Relaxed surfaces of Sr2Cd3 (Cmcm)

Miller indices refer to the conventional cell with roughly a = 4.3 Å, b = 30.7 Å, c = 5.0 Å. A slab's termination, or an adsorbate's site, needn't be the most stable one. Unless it was free, the lattice is the bulk crystal's, which may come from another functional.

A (010) slab with O added as an adsorbate (12 Cd, 1 O and 8 Sr atoms), relaxed in RPBE with the first 14 atoms held:
21
Lattice="4.3577 5.1564 0 -4.3577 5.1564 0 0 0 28.2024" pbc="T T F"
Sr 0 3.867 6.508
Sr 0 9.024 6.508
Cd -2.179 6.445 7.55
Cd 2.179 6.445 7.55
Cd -2.179 3.867 9.186
Cd 2.179 3.867 9.186
Sr 0 1.289 10.656
Sr 0 6.445 10.656
Cd -2.179 3.867 12.134
Cd 2.179 3.867 12.134
Cd -2.179 6.445 13.568
Cd 2.179 6.445 13.568
Sr 0 3.867 15.046
Sr 0 9.024 15.046
Cd -2.183 6.373 16.562
Cd 2.175 6.518 16.562
Cd 2.652 3.867 18.068
Cd -2.83 3.867 18.291
Sr 0.036 1.873 19.331
Sr 0.036 5.862 19.331
O 1.003 3.867 19.674

A (010) slab with O added as an adsorbate (12 Cd, 1 O and 8 Sr atoms), relaxed in RPBE with the first 14 atoms held:
21
Lattice="4.3577 5.1564 0 -4.3577 5.1564 0 0 0 28.2024" pbc="T T F"
Sr 0 3.867 6.508
Sr 0 9.024 6.508
Cd -2.179 6.445 7.55
Cd 2.179 6.445 7.55
Cd -2.179 3.867 9.186
Cd 2.179 3.867 9.186
Sr 0 1.289 10.656
Sr 0 6.445 10.656
Cd -2.179 3.867 12.134
Cd 2.179 3.867 12.134
Cd -2.179 6.445 13.568
Cd 2.179 6.445 13.568
Sr 0 3.867 15.046
Sr 0 9.024 15.046
Cd -2.179 6.445 16.5
Cd 2.179 6.445 16.5
Cd -2.333 3.867 18.04
Cd 2.333 3.867 18.04
Sr 0 1.62 19.239
O 0 3.867 19.217
Sr 0 6.114 19.239

A (010) slab (12 Cd and 8 Sr atoms), relaxed in RPBE with the first 14 atoms held:
20
Lattice="4.3577 5.1564 0 -4.3577 5.1564 0 0 0 28.2024" pbc="T T F"
Sr 0 3.867 6.508
Sr 0 9.024 6.508
Cd -2.179 6.445 7.55
Cd 2.179 6.445 7.55
Cd -2.179 3.867 9.186
Cd 2.179 3.867 9.186
Sr 0 1.289 10.656
Sr 0 6.445 10.656
Cd -2.179 3.867 12.134
Cd 2.179 3.867 12.134
Cd -2.179 6.445 13.568
Cd 2.179 6.445 13.568
Sr 0 3.867 15.046
Sr 0 9.024 15.046
Cd -2.179 6.445 16.523
Cd 2.179 6.446 16.523
Cd -2.407 3.867 18.168
Cd 2.406 3.867 18.167
Sr 0 1.48 19.198
Sr 0 6.254 19.198
